Relaxed point defects in Sr12Al14O33 (I-4)

Each is one defect in a periodic cell, named by the atoms that it adds and removes. Nearby atoms may have rearranged, and its site needn't be the most stable one. Unless it was free, the lattice is the bulk crystal's, which may come from another functional.

F in place of one O atom (Al14FO32Sr12, charge +1), relaxed in r2SCAN:
59
Lattice="6.1724 -6.1724 6.1325 6.1724 6.1724 6.1325 -6.1724 -6.1724 6.1325" pbc="T T T"
O 2.431 -0.401 3.311
O -0.823 -2.202 3.778
Sr 3.042 1.84 4.538
Al 3.016 -1.468 4.577
Al 0.15 -3.211 4.79
O 1.769 -2.569 5.141
O 5.343 2.32 5.379
O 3.542 -0.359 5.831
Al 6.081 -6.123 6.102
O -0.58 -3.573 6.349
Sr -0.124 -6.063 6.356
O 2.166 -5.384 6.866
O 2.56 1.912 7.064
O 4.793 -6.679 7.163
O -5.012 -5.552 7.191
Al 3.202 0.298 7.445
Al -1.627 -3.027 7.646
F 4.546 -3.02 7.635
Sr 7.027 -3.031 7.645
Sr 4.778 3.156 7.643
Sr 2.066 -3.021 7.653
Al -3.394 -5.897 7.834
Al 3.194 -6.339 7.863
O 7.321 -0.512 8.099
O 4.806 0.647 8.129
O 2.557 -7.955 8.235
O -2.681 -4.324 8.187
O 2.181 -0.656 8.452
O -0.555 -2.484 8.925
Al 6.082 0.074 9.195
Sr 6.071 -6.069 9.391
O 3.545 -5.694 9.48
O 6.915 -3.824 10
O -1.878 -8.713 10.15
O 1.767 -3.482 10.16
O 6.674 1.351 10.247
O 5.543 -1.185 10.294
Al -0.274 -9.41 10.486
Al 0.146 -2.846 10.5
Al 3.013 -4.581 10.729
Sr 3.018 -1.279 10.686
Sr 3.044 -7.893 10.763
Sr 9.207 1.405 10.77
Al 5.892 -2.805 10.939
O -0.613 -11.029 11.137
O 0.482 -1.234 11.182
O 4.291 -3.503 11.283
O 0.75 -8.395 11.426
Sr -0.102 -6.154 12.041
O 2.434 -5.643 12.002
O 6.537 -2.425 12.547
O 3.758 -0.75 12.978
O 3.489 -7.901 13.247
Al 2.772 -6.332 13.609
Sr 4.312 -3.026 13.784
Al 7.633 -3.021 13.78
O 3.749 -5.311 14.606
O 6.526 -3.62 15.003
Sr 6.051 -6.16 15.071

F in place of one O atom (Al14FO32Sr12, charge -1), loosely relaxed in r2SCAN:
59
Lattice="6.1724 -6.1724 6.1325 6.1724 6.1724 6.1325 -6.1724 -6.1724 6.1325" pbc="T T T"
O 2.564 -0.503 3.377
Sr 0.036 -0.056 3.47
O -0.676 -2.439 3.687
Sr 2.963 1.822 4.629
Al 3.129 -1.576 4.656
Al 0.293 -3.336 4.789
O 1.86 -2.641 5.249
O 3.717 -0.46 5.878
Al 6.164 -6.129 6.203
Sr -0.019 -6.17 6.338
O -0.535 -3.652 6.342
O 2.24 -5.446 6.977
O 2.557 1.747 7.14
O -4.852 -5.631 7.245
O 4.925 -6.681 7.321
Al 3.341 0.183 7.482
Sr 7.45 -3.109 7.601
Sr 4.842 3.132 7.552
Al -1.568 -3.093 7.671
Sr 1.768 -3.193 7.822
Al 3.293 -6.413 7.95
Al -3.269 -5.992 7.91
O 7.357 -0.595 8.076
O 4.919 0.643 8.137
O -2.592 -4.392 8.248
O 2.661 -8.052 8.297
O 2.337 -0.861 8.415
O -0.388 -2.443 8.798
Al 6.175 0.018 9.202
O 3.697 -5.795 9.526
O 6.887 -3.805 9.879
F 2.193 -3.699 10.104
O -1.76 -8.776 10.191
O 5.566 -1.206 10.298
O 6.847 1.216 10.308
Al -0.151 -9.453 10.539
Al -0.792 -2.28 10.554
Sr 3.321 -7.924 10.829
Sr 2.894 -1.47 10.763
Sr 9.411 1.03 10.81
Al 5.966 -2.814 10.951
Al 3.736 -4.964 11.086
O 0.488 -1.272 11.294
O 0.913 -8.388 11.399
O -0.864 -3.848 11.383
O 4.35 -3.349 11.393
O -0.54 -10.875 11.488
O 5.141 -5.916 11.796
Sr 0.07 -6.054 11.902
O 2.452 -5.67 12.073
O 6.679 -2.486 12.558
O 3.89 -0.803 13.032
O 3.467 -8.024 13.314
Al 2.826 -6.387 13.644
Al 7.721 -3.097 13.836
Sr 4.389 -3.065 13.852
Sr 6.096 -6.157 14.058
O 3.795 -5.326 14.605
O 6.587 -3.722 15.036

F in place of one O atom (Al14FO32Sr12, atomic moments summing to 0.2 μB), loosely relaxed in r2SCAN:
59
Lattice="6.1724 -6.1724 6.1325 6.1724 6.1724 6.1325 -6.1724 -6.1724 6.1325" pbc="T T T"
O 2.563 -0.478 3.381
Sr 0.068 -0.087 3.449
O -0.729 -2.423 3.713
Al 3.128 -1.565 4.634
Sr 2.965 1.768 4.612
Al 0.259 -3.334 4.781
O 1.851 -2.641 5.205
O 5.271 2.341 5.285
O 3.711 -0.46 5.869
Al 6.166 -6.13 6.182
Sr 0.01 -6.191 6.361
O -0.478 -3.65 6.376
O 2.277 -5.395 6.978
O 2.579 1.765 7.13
O 4.89 -6.713 7.248
O -4.861 -5.666 7.247
Al 3.342 0.187 7.479
Al -1.574 -3.112 7.649
Sr 7.412 -3.141 7.568
Sr 4.832 3.113 7.603
Sr 1.786 -3.14 7.697
Al -3.26 -5.999 7.903
Al 3.299 -6.381 7.963
O 7.37 -0.622 8.101
O 4.932 0.624 8.12
O 2.628 -8.017 8.255
O -2.589 -4.398 8.258
O 2.341 -0.863 8.412
O -0.46 -2.429 8.822
Al 6.176 0.015 9.207
O 3.698 -5.768 9.562
O 6.907 -3.807 9.863
O -1.798 -8.81 10.168
F 1.6 -3.416 10.162
O 5.564 -1.207 10.304
O 6.833 1.222 10.308
Al -0.168 -9.452 10.515
Al 0.007 -2.711 10.487
Sr 3.221 -8.003 10.791
Sr 3.008 -1.292 10.762
Sr 9.366 1.249 10.821
Al 5.936 -2.837 10.912
Al 3.912 -5.086 11.182
O 0.506 -1.233 11.243
O 4.268 -3.374 11.267
O -0.542 -10.895 11.443
O 0.853 -8.37 11.401
O 5.317 -5.889 11.869
Sr 0.084 -6.082 11.971
O 2.531 -5.68 12.099
O 6.641 -2.529 12.525
O 3.911 -0.822 13.049
O 3.449 -8.059 13.299
Al 2.837 -6.428 13.677
Sr 4.356 -3.109 13.821
Al 7.704 -3.095 13.81
Sr 6.138 -6.144 14.181
O 3.82 -5.429 14.687
O 6.578 -3.708 15.018

F in place of one O atom (Al14FO32Sr12, atomic moments summing to 0.2 μB), relaxed in HSE06:
59
Lattice="6.1724 -6.1724 6.1325 6.1724 6.1724 6.1325 -6.1724 -6.1724 6.1325" pbc="T T T"
O 2.525 -0.443 3.375
Sr 0.002 0 3.654
O -0.793 -2.354 3.774
Al 3.101 -1.553 4.608
Sr 3.054 1.765 4.611
Al 0.217 -3.316 4.78
O 1.839 -2.663 5.128
O 5.355 2.281 5.335
O 3.664 -0.468 5.872
F 0.001 0 6.133
Sr 0.001 -6.17 6.367
O -0.468 -3.661 6.384
O 2.281 -5.348 6.923
O 2.667 1.839 7.127
O 4.88 -6.714 7.183
O -4.879 -5.629 7.188
Al 3.319 0.218 7.476
Al -1.553 -3.097 7.649
Sr 7.469 -3.132 7.623
Sr 1.763 -3.045 7.645
Sr 4.882 3.135 7.623
Al 3.302 -6.357 7.883
Al -3.299 -5.986 7.884
O 7.411 -0.597 8.102
O 4.937 0.6 8.102
O 2.626 -7.974 8.223
O -2.623 -4.369 8.223
O 2.358 -0.793 8.483
Sr 0.003 0.001 8.615
O -0.445 -2.523 8.884
Al 6.174 0.002 9.195
O 3.653 -5.725 9.505
O 6.97 -3.816 9.908
O -1.801 -8.796 10.166
O 1.806 -3.547 10.165
O 5.577 -1.235 10.288
O 6.772 1.238 10.288
Al -0.184 -9.472 10.505
Al 0.189 -2.871 10.506
Sr 3.125 -7.934 10.743
Al 3.077 -4.617 10.74
Sr 3.041 -1.293 10.767
Sr 9.307 1.296 10.766
Al 5.96 -2.853 10.913
O -0.54 -11.053 11.198
O 0.544 -1.289 11.199
O 4.339 -3.507 11.26
O 0.822 -8.451 11.467
Sr 0.002 -6.171 12.025
O 2.513 -5.703 12.004
Al 0.002 0.001 12.26
O 6.643 -2.508 12.518
O 3.895 -0.821 13.056
O 3.509 -8.009 13.261
Al 2.857 -6.387 13.609
Sr 4.41 -3.124 13.777
Al 7.728 -3.072 13.781
O 3.82 -5.379 14.616
O 6.619 -3.647 15.015

One O vacancy (Al14O32Sr12), loosely relaxed in r2SCAN:
58
Lattice="6.1724 -6.1724 6.1325 6.1724 6.1724 6.1325 -6.1724 -6.1724 6.1325" pbc="T T T"
O 2.5 -0.403 3.364
O -0.827 -2.242 3.825
Al 3.055 -1.496 4.622
Sr 3.049 1.824 4.619
Al 0.169 -3.243 4.811
O 1.784 -2.582 5.167
O 5.34 2.331 5.41
O 3.608 -0.406 5.883
Al 6.143 -6.126 6.149
Sr -0.025 -6.129 6.38
O -0.491 -3.6 6.42
O -2.308 -6.926 6.905
O 2.257 -5.322 6.899
O 2.601 1.864 7.135
O 4.873 -6.672 7.234
O -4.93 -5.581 7.231
Al 3.257 0.249 7.497
Al -1.576 -3.04 7.682
Sr 1.745 -3.034 7.679
Sr 7.46 -3.041 7.693
Sr 4.828 3.13 7.685
Al 3.253 -6.323 7.883
Al -3.311 -5.926 7.885
O 7.407 -0.514 8.132
O 4.877 0.607 8.134
O 2.597 -7.94 8.227
O -2.661 -4.309 8.235
O 2.264 -0.75 8.49
O -0.48 -2.486 8.938
Al 6.142 0.045 9.216
Sr 6.142 -6.125 9.462
O 3.612 -5.675 9.495
O 6.934 -3.843 9.962
O -1.85 -8.756 10.204
O 1.782 -3.5 10.203
O 5.582 -1.222 10.297
O 6.702 1.313 10.296
Al -0.231 -9.407 10.552
Al 0.166 -2.847 10.552
Sr 3.057 -7.905 10.748
Al 3.054 -4.583 10.752
Sr 3.056 -1.267 10.76
Sr 9.224 1.363 10.756
Al 5.935 -2.84 10.943
O -0.576 -11.031 11.194
O 0.513 -1.223 11.194
O 4.317 -3.49 11.302
O 0.766 -8.414 11.546
O 2.501 -5.676 12.012
Sr -0.031 -6.122 12.057
O 6.597 -2.487 12.552
O 3.508 -7.947 13.261
Al 2.856 -6.332 13.625
Sr 4.367 -3.045 13.817
Al 7.686 -3.04 13.814
O 3.854 -5.337 14.617
Sr 6.145 -6.125 15.096
O 6.591 -3.589 15.072

One O vacancy (Al14O32Sr12, charge +1, atomic moments summing to 0.2 μB), loosely relaxed in r2SCAN:
58
Lattice="6.1724 -6.1724 6.1325 6.1724 6.1724 6.1325 -6.1724 -6.1724 6.1325" pbc="T T T"
O 2.498 -0.407 3.361
O -0.823 -2.238 3.82
Al 3.055 -1.495 4.62
Sr 3.047 1.815 4.617
Al 0.171 -3.241 4.807
O 1.786 -2.582 5.166
O 5.342 2.329 5.408
O 3.61 -0.408 5.882
Al 6.139 -6.126 6.148
Sr -0.027 -6.125 6.376
O -0.495 -3.595 6.414
O -2.314 -6.929 6.897
O 2.251 -5.32 6.898
O 2.597 1.865 7.13
O 4.866 -6.671 7.228
O -4.933 -5.582 7.229
Al 3.254 0.252 7.493
Al -1.578 -3.04 7.681
Sr 1.736 -3.033 7.683
Sr 7.467 -3.039 7.687
Sr 4.815 3.128 7.682
Al 3.248 -6.322 7.882
Al -3.314 -5.929 7.882
O 7.406 -0.516 8.134
O 4.871 0.608 8.137
O 2.594 -7.939 8.227
O -2.659 -4.314 8.227
O 2.259 -0.748 8.483
O -0.486 -2.489 8.94
Al 6.14 0.047 9.214
Sr 6.141 -6.117 9.462
O 3.611 -5.673 9.492
O 6.938 -3.837 9.956
O -1.845 -8.749 10.203
O 1.782 -3.503 10.205
O 5.579 -1.221 10.294
O 6.702 1.316 10.291
Al -0.23 -9.407 10.548
Al 0.167 -2.847 10.551
Sr 3.058 -7.894 10.749
Sr 3.051 -1.279 10.747
Al 3.056 -4.583 10.751
Sr 9.225 1.373 10.755
Al 5.937 -2.838 10.941
O -0.578 -11.027 11.198
O 0.511 -1.226 11.2
O 4.323 -3.495 11.3
O 0.77 -8.415 11.54
O 2.501 -5.67 12.014
Sr -0.029 -6.126 12.061
O 6.598 -2.48 12.549
O 3.511 -7.943 13.264
Al 2.852 -6.331 13.626
Sr 4.373 -3.048 13.817
Al 7.684 -3.039 13.811
O 3.85 -5.336 14.619
Sr 6.144 -6.128 15.103
O 6.59 -3.594 15.068

Cu in place of one Al atom (Al13CuO33Sr12, charge -2), loosely relaxed in r2SCAN:
59
Lattice="6.1724 -6.1724 6.1325 6.1724 6.1724 6.1325 -6.1724 -6.1724 6.1325" pbc="T T T"
O 2.467 -0.443 3.351
Sr -0.031 -0.139 3.667
O -0.895 -2.525 3.825
Al 3.007 -1.518 4.63
Al 0.197 -3.433 4.806
O 1.799 -2.717 5.092
Sr 2.227 1.742 5.194
O 5.122 2.44 5.297
O 5.548 -4.596 5.563
O 3.688 -0.572 5.938
O 0.549 0.137 5.873
Sr 0.293 -6.417 6.381
O -0.437 -3.834 6.413
O 2.496 -5.238 6.808
O -4.548 -5.751 6.865
O -2.014 -6.966 7.087
O 5.11 -6.655 7.37
Sr 7.471 -3.212 7.501
O 2.738 1.642 7.532
Al -1.553 -3.122 7.589
Al 3.47 0.079 7.584
Sr 4.678 3.087 7.628
Sr 1.776 -3.074 7.65
Al 3.468 -6.208 7.852
Al -3.147 -5.963 7.943
O 5.156 0.531 7.973
O 2.788 -7.771 8.073
O -2.657 -4.303 8.242
O 7.572 -0.75 8.229
Sr 0.265 0.045 8.163
O 2.601 -1.017 8.604
O -0.446 -2.44 8.762
Al 6.263 -0.073 9.173
O 3.605 -5.583 9.507
O 6.549 -3.852 9.591
O -1.878 -8.752 10.162
O 1.563 -3.611 10.229
O 5.439 -1.182 10.245
O 6.857 1.16 10.275
Al -0.007 -2.768 10.443
Al -0.284 -9.397 10.633
Sr 3.004 -7.877 10.582
Sr 9.365 1.351 10.625
Al 5.737 -2.858 10.746
Al 2.942 -4.558 10.76
Sr 2.935 -1.155 10.978
O 0.375 -1.162 11.083
O 4.107 -3.37 11.282
O 0.746 -8.279 11.462
Sr -0.092 -5.988 11.834
O 2.435 -5.693 12.009
O 6.666 -2.666 12.216
Al 0.056 -12.269 12.283
O 3.561 -8.046 13.055
Al 2.904 -6.464 13.552
Sr 4.652 -3.164 13.757
Cu 7.652 -2.893 14.357
O 3.914 -5.442 14.502
O 6.408 -3.928 15.268

Cu in place of one Al atom (Al13CuO33Sr12), relaxed in r2SCAN:
59
Lattice="6.1724 -6.1724 6.1325 6.1724 6.1724 6.1325 -6.1724 -6.1724 6.1325" pbc="T T T"
O 2.398 -0.529 3.345
O -0.905 -2.4 3.84
Al 2.995 -1.59 4.592
Al 0.119 -3.403 4.817
Sr 2.786 2.064 4.977
O 1.724 -2.694 5.129
O 5.283 2.208 5.284
O 3.572 -0.557 5.885
Al 6.155 6.124 6.122
O -0.496 -3.798 6.427
Sr 0.134 -6.408 6.464
O 2.403 -5.429 6.711
O -2.254 -7.016 6.979
O -4.833 -5.661 7.099
O 4.972 -6.74 7.29
O 2.198 1.438 7.278
Al 3.255 0.062 7.517
Sr 1.78 -3.253 7.637
Sr 5.196 3.055 7.587
Al 3.158 -6.649 7.721
Al -1.58 -3.159 7.656
Sr 7.495 -3.162 7.659
Al -3.286 -5.997 7.933
O 4.893 0.563 8.021
O 7.443 -0.595 8.115
O -2.668 -4.372 8.31
O 2.419 -1.054 8.543
O 1.632 -7.443 8.553
O -0.471 -2.498 8.845
Sr 0.168 0.034 8.851
Al 6.108 -0.061 9.138
Sr 6.075 -6.234 9.426
O 3.573 -5.867 9.381
O 6.814 -3.958 9.814
O 1.687 -3.699 10.128
O 5.448 -1.349 10.109
O -1.892 -8.855 10.181
O 6.68 1.202 10.213
Al 0.113 -2.947 10.448
Al -0.281 -9.515 10.562
Sr 2.914 -8.027 10.638
Al 2.986 -4.773 10.62
Sr 9.217 1.259 10.597
Al 5.812 -2.949 10.792
Sr 3.013 -1.439 10.853
O -0.61 -11.164 11.148
O 4.215 -3.648 11.172
O 0.502 -1.387 11.219
O 0.673 -8.544 11.61
Sr -0.108 -6.247 11.91
O 2.443 -5.829 11.919
O 6.501 -2.632 12.33
O 9.287 -2.226 13.073
O 3.502 -8.086 13.163
Al 2.869 -6.459 13.521
Sr 4.599 -3.152 13.738
Cu 7.921 -2.986 14.009
O 3.94 -5.474 14.456
O 6.608 -3.691 15.133

Cu in place of one Al atom (Al13CuO33Sr12, charge -1, atomic moments summing to 1 μB), loosely relaxed in r2SCAN:
59
Lattice="6.1724 -6.1724 6.1325 6.1724 6.1724 6.1325 -6.1724 -6.1724 6.1325" pbc="T T T"
O 2.58 -0.514 3.374
O -0.885 -2.356 3.531
Sr 0.003 -0.057 3.546
Sr 3.004 1.708 4.638
Al 3.229 -1.547 4.654
Cu 0.354 -2.753 4.861
O 2.251 -2.796 5.311
O 0.081 -0.923 5.803
O 3.721 -0.395 5.882
Al 6.152 -6.172 6.174
Sr -0.03 -6.02 6.237
O -0.552 -3.754 6.623
O -2.325 -6.908 6.87
O 2.219 -5.385 6.981
O 2.601 1.831 7.1
O 4.798 -6.689 7.159
O -4.933 -5.627 7.281
Al 3.313 0.237 7.484
Sr 4.842 3.128 7.548
Sr 1.615 -3.054 7.6
Sr 7.455 -3.111 7.659
Al -1.605 -3.076 7.788
Al 3.249 -6.372 7.937
Al -3.318 -5.96 7.914
O 7.34 -0.598 8.042
Sr -0.06 -0.06 8.038
O 4.91 0.629 8.113
O 2.59 -7.987 8.275
O -2.74 -4.326 8.328
O 2.319 -0.763 8.473
O -0.55 -2.382 9.026
Al 6.17 0.05 9.197
O 3.652 -5.697 9.523
O 6.934 -3.819 9.952
O -1.554 -8.595 10.149
O 1.786 -3.537 10.166
O 5.524 -1.261 10.215
O 6.891 1.185 10.274
Al -0.071 -9.509 10.492
Al 0.176 -2.862 10.555
Sr 3.006 -1.292 10.726
Al 3.062 -4.601 10.751
Sr 9.283 1.264 10.809
Sr 3.379 -7.927 10.877
Al 5.918 -2.833 10.932
O -0.513 -11.017 11.283
O 4.305 -3.49 11.326
O 1.003 -8.535 11.447
O -0.819 -3.981 11.421
O 0.58 -1.397 11.441
Sr 0.011 -6.253 11.955
O 2.484 -5.678 12.011
O 6.621 -2.481 12.529
O 3.47 -7.964 13.405
Al 2.793 -6.34 13.629
Al 7.704 -3.062 13.798
Sr 4.403 -2.986 13.858
O 3.786 -5.282 14.56
O 6.608 -3.749 14.975

Cu in place of one Al atom (Al13CuO33Sr12, charge -3, atomic moments summing to 0.2 μB), loosely relaxed in r2SCAN:
59
Lattice="6.1724 -6.1724 6.1325 6.1724 6.1724 6.1325 -6.1724 -6.1724 6.1325" pbc="T T T"
O 2.551 -0.455 3.44
O -0.933 -2.173 3.737
Al 3.222 -1.545 4.646
Cu 0.486 -2.834 4.699
Sr 2.89 1.774 4.695
O 2.239 -2.723 5.43
O 5.258 2.342 5.395
O 3.761 -0.376 5.844
Al 6.168 -6.17 6.198
Sr -0.034 -6.101 6.174
O -0.419 -3.775 6.686
O 2.267 -5.477 6.913
O -2.307 -6.977 6.971
O 4.851 -6.764 7.201
O 2.698 1.809 7.212
O -4.931 -5.681 7.333
Sr 7.472 -3.183 7.519
Al 3.363 0.179 7.483
Sr 1.673 -3.238 7.701
Al -1.564 -3.119 7.77
Sr 4.89 3.052 7.791
Al 3.28 -6.426 7.915
Al -3.305 -5.973 7.953
O 7.388 -0.72 7.994
O 4.972 0.483 8.126
O 2.613 -8.024 8.298
O -2.705 -4.336 8.349
O 2.312 -0.878 8.347
O -0.573 -2.356 9.018
Al 6.214 -0.192 9.215
O 3.587 -5.667 9.489
Sr 6.159 -6.125 9.725
O 6.974 -3.729 9.751
O -1.696 -8.719 10.059
O 1.63 -3.648 10.206
O 6.972 0.986 10.211
O 5.545 -1.425 10.269
Al -0.158 -9.497 10.492
Al 0.108 -2.799 10.578
Sr 3.065 -1.198 10.719
Sr 3.14 -8.015 10.785
Al 3.005 -4.599 10.757
Sr 9.263 1.31 10.791
Al 5.948 -3.232 11.089
O 4.127 -3.378 11.276
O -0.551 -10.953 11.404
O 0.775 -8.371 11.413
O 0.601 -1.314 11.364
Sr 0.02 -6.109 12.002
O 2.497 -5.711 12.019
O 6.123 -4.988 11.963
O 6.706 -2.426 12.549
O 3.578 -7.989 13.274
Al 2.832 -6.416 13.614
Sr 4.446 -3.111 13.745
Al 7.721 -3.106 13.812
Sr 6.173 -6.13 14.112
O 3.805 -5.383 14.59
O 6.609 -3.755 15.011

Rb in place of one Sr atom (Al14O33RbSr11, charge -1), loosely relaxed in r2SCAN:
59
Lattice="6.1724 -6.1724 6.1325 6.1724 6.1724 6.1325 -6.1724 -6.1724 6.1325" pbc="T T T"
O 2.457 -0.397 3.411
O -0.834 -2.359 3.793
Al 3.078 -1.544 4.587
Sr 2.918 1.776 4.627
Al 0.198 -3.336 4.775
O 1.794 -2.638 5.025
O 5.201 2.316 5.321
O 3.65 -0.518 5.92
Al 6.17 -6.136 6.141
O -0.588 -3.763 6.295
Sr 0.002 -6.212 6.358
O 2.303 -5.629 6.755
O -4.682 -5.713 6.96
O 2.754 1.879 7.117
O 4.967 -6.672 7.303
Sr 7.469 -3.23 7.495
Al 3.378 0.27 7.509
Al -1.545 -3.17 7.629
Sr 4.904 3.165 7.629
Rb 2.195 -3.078 7.738
Al 3.317 -6.419 7.88
Al -3.242 -6.071 7.912
O 5.035 0.646 8.032
O 7.399 -0.691 8.087
O -2.589 -4.448 8.241
O 2.665 -8.033 8.257
Sr 0.058 -0.086 8.429
O 2.465 -0.534 8.706
O -0.493 -2.551 8.863
Al 6.194 -0.017 9.174
O 3.52 -5.702 9.496
O 6.907 -3.756 9.763
O -1.814 -8.765 10.11
Sr 6.105 -6.13 10.123
O 6.792 1.249 10.226
O 5.551 -1.197 10.296
O 1.666 -3.596 10.441
Al -0.202 -9.41 10.481
Al 0.072 -2.86 10.492
Sr 3.131 -7.91 10.754
Al 3.037 -4.609 10.784
Sr 9.293 1.362 10.778
Al 5.937 -2.847 10.867
Sr 2.93 -1.283 10.922
O 4.271 -3.413 11.119
O 0.371 -1.257 11.162
O -0.549 -10.873 11.415
O 0.807 -8.339 11.398
Sr 0.03 -6.074 11.992
O 2.567 -5.685 12.1
O 5.935 -5.534 12.365
O 6.737 -2.518 12.437
O 3.474 -8.107 13.238
O 3.972 -0.987 13.189
Sr 4.567 -3.488 13.598
Al 2.871 -6.489 13.658
Al 7.746 -3.109 13.763
O 3.79 -5.543 14.758
O 6.656 -3.666 15.035

Rb in place of one Sr atom (Al14O33RbSr11, charge +1), relaxed in r2SCAN:
59
Lattice="6.1724 -6.1724 6.1325 6.1724 6.1724 6.1325 -6.1724 -6.1724 6.1325" pbc="T T T"
O 2.511 -0.281 3.348
O -0.873 -2.168 3.799
Al 3.034 -1.408 4.584
Sr 3.062 1.912 4.589
Al 0.131 -3.178 4.777
O 1.745 -2.513 4.93
O 5.322 2.356 5.405
O 3.514 -0.381 5.931
Al 6.118 -6.057 6.155
Sr -0.047 -6.066 6.297
O -0.57 -3.557 6.345
O 2.27 -5.288 6.836
O -2.319 -6.859 6.894
O 2.622 2.005 7.059
O -4.919 -5.489 7.185
O 4.934 -6.642 7.303
Al 3.241 0.406 7.507
Al -1.549 -2.979 7.665
Sr 7.49 -2.981 7.679
Rb 2.097 -2.842 7.668
Sr 4.831 3.193 7.663
Al 3.269 -6.403 7.819
Al -3.317 -5.837 7.86
O 7.405 -0.461 8.121
O 4.903 0.687 8.067
O -2.661 -4.234 8.204
O 2.559 -7.931 8.337
O 2.26 -0.343 8.686
O -0.57 -2.409 8.988
Al 6.116 0.09 9.183
Sr 6.129 -6.068 9.447
O 3.536 -5.6 9.398
O 6.933 -3.77 9.947
O -1.816 -8.614 10.182
O 5.534 -1.189 10.246
O 6.637 1.377 10.245
O 1.748 -3.439 10.346
Al -0.247 -9.362 10.545
Al 0.135 -2.792 10.553
Sr 9.169 1.477 10.613
Al 3.023 -4.554 10.717
Sr 3.045 -7.857 10.758
Sr 2.985 -1.246 10.788
Al 5.914 -2.788 10.932
O -0.652 -10.956 11.226
O 0.464 -1.179 11.236
O 4.326 -3.503 11.264
O 0.759 -8.386 11.548
Sr -0.062 -6.092 12.031
O 2.482 -5.67 11.962
O 8.622 -0.377 12.125
O 6.529 -2.463 12.564
O 3.521 -7.879 13.265
Al 2.839 -6.28 13.582
Sr 4.388 -2.963 13.792
Al 7.658 -2.982 13.811
O 3.828 -5.236 14.528
O 6.568 -3.561 15.067
Sr 6.092 -6.102 15.155

Rb in place of one Sr atom (Al14O33RbSr11, atomic moments summing to 0.8 μB), loosely relaxed in r2SCAN:
59
Lattice="6.1724 -6.1724 6.1325 6.1724 6.1724 6.1325 -6.1724 -6.1724 6.1325" pbc="T T T"
O 2.512 -0.396 3.389
O -0.831 -2.326 3.786
Al 3.085 -1.544 4.586
Sr 3.029 1.77 4.597
Al 0.191 -3.311 4.773
O 1.807 -2.654 4.962
O 5.288 2.274 5.366
O 3.623 -0.52 5.923
Al 6.168 -6.158 6.152
Sr -0.015 -6.164 6.336
O -0.549 -3.697 6.325
O 2.304 -5.644 6.719
O -4.81 -5.645 7.126
O 2.688 1.857 7.072
O 4.962 -6.707 7.304
Al 3.328 0.261 7.504
Sr 7.524 -3.153 7.593
Al -1.522 -3.119 7.65
Sr 4.886 3.113 7.646
Rb 2.134 -3.065 7.675
Al 3.304 -6.43 7.858
Al -3.262 -6.013 7.892
O 4.986 0.611 8.045
O 7.42 -0.632 8.109
O -2.591 -4.403 8.214
O 2.668 -8.042 8.252
O 2.402 -0.525 8.701
Sr 0.022 -0.047 8.754
O -0.523 -2.527 8.943
Al 6.168 -0.015 9.178
O 3.557 -5.706 9.463
Sr 6.154 -6.159 9.73
O 6.965 -3.799 9.853
O -1.781 -8.75 10.138
O 6.73 1.248 10.247
O 5.56 -1.246 10.27
O 1.737 -3.575 10.396
Al -0.194 -9.452 10.507
Al 0.13 -2.885 10.531
Sr 3.114 -7.948 10.747
Sr 9.249 1.357 10.729
Al 3.061 -4.633 10.761
Al 5.957 -2.866 10.895
Sr 3 -1.345 10.852
O 4.335 -3.514 11.206
O 0.458 -1.284 11.212
O -0.565 -11.011 11.261
O 0.807 -8.43 11.478
Sr 0.01 -6.141 12.022
O 2.567 -5.745 12.03
O 6.087 -5.784 12.35
O 6.674 -2.526 12.491
O 3.919 -0.908 13.117
O 3.515 -8.045 13.252
Al 2.874 -6.438 13.631
Sr 4.5 -3.261 13.721
Al 7.738 -3.099 13.774
O 3.817 -5.433 14.656
O 6.647 -3.645 15.04

Cd in place of one Al atom (Al13CdO33Sr12, charge -1), loosely relaxed in r2SCAN:
59
Lattice="6.1724 -6.1724 6.1325 6.1724 6.1724 6.1325 -6.1724 -6.1724 6.1325" pbc="T T T"
O 1.145 0.5 1.218
O -0.845 -2.126 3.287
O 2.565 -0.526 3.432
Sr 3.033 1.714 4.632
Al 3.352 -1.523 4.672
Cd 0.37 -2.967 4.771
O 2.502 -2.861 5.329
O -0.098 -0.78 5.902
O 3.751 -0.361 5.924
Al 6.106 -6.144 6.156
Sr -0.096 -6.075 6.311
O -0.634 -3.773 6.593
O 4.578 -6.601 6.89
O 2.067 -5.35 7.103
O 2.605 1.87 7.076
Sr 4.795 3.205 7.418
Al 3.321 0.288 7.513
Sr 7.445 -3.123 7.63
Sr 1.63 -3.008 7.605
Al -1.644 -3.085 7.798
Al 3.183 -6.347 7.95
Al -3.388 -6 7.947
O 7.279 -0.613 7.991
O 4.891 0.719 8.188
O 2.565 -7.967 8.299
O -2.765 -4.366 8.31
O 2.319 -0.729 8.482
O -0.538 -2.431 9.005
Al 6.15 0.013 9.193
O 3.675 -5.658 9.507
Sr 6.191 -6.103 9.825
O 6.984 -3.735 9.971
O -1.337 -8.35 10.13
O 1.814 -3.506 10.168
O 5.459 -1.268 10.213
O 6.973 1.008 10.333
Al 0.023 -9.445 10.472
Al 0.19 -2.869 10.542
Sr 2.986 -1.282 10.737
Al 3.076 -4.588 10.759
Sr 3.495 -7.868 10.911
Al 5.918 -2.806 10.951
Sr 9.354 1.071 10.965
O -0.453 -10.932 11.283
O 4.325 -3.498 11.344
O 1.152 -8.538 11.422
O -0.789 -4.013 11.382
O 0.526 -1.381 11.424
Sr 0.044 -6.288 11.876
O 2.506 -5.664 12.025
O 6.604 -2.438 12.549
O 3.765 -0.783 13.031
O 3.43 -7.968 13.467
Al 2.76 -6.335 13.657
Al 7.698 -3.043 13.796
Sr 4.383 -3.017 13.896
Sr 6.079 -6.214 14.257
O 3.723 -5.292 14.645
O 6.609 -3.761 14.954
